Relaxed surfaces of Ni4TaBi (P4/nmm)

Miller indices refer to the conventional cell with roughly a = 3.6 Å, c = 13.7 Å. A slab's termination, or an adsorbate's site, needn't be the most stable one. Unless it was free, the lattice is the bulk crystal's, which may come from another functional.

A (001) slab (2 Bi, 8 Ni and 2 Ta atoms), relaxed in r2SCAN:
12
Lattice="3.605 0 0 0 3.605 0 0 0 26.0939" pbc="T T F"
Bi 2.704 2.704 7.457
Ni 2.704 0.901 9.403
Ni 0.901 2.704 9.403
Ta 0.901 0.901 11.214
Ni 2.704 2.704 11.159
Ni 2.704 0.901 13.047
Ni 0.901 2.704 13.047
Ni 0.901 0.901 14.935
Ta 2.704 2.704 14.88
Ni 2.704 0.901 16.691
Ni 0.901 2.704 16.691
Bi 0.901 0.901 18.637
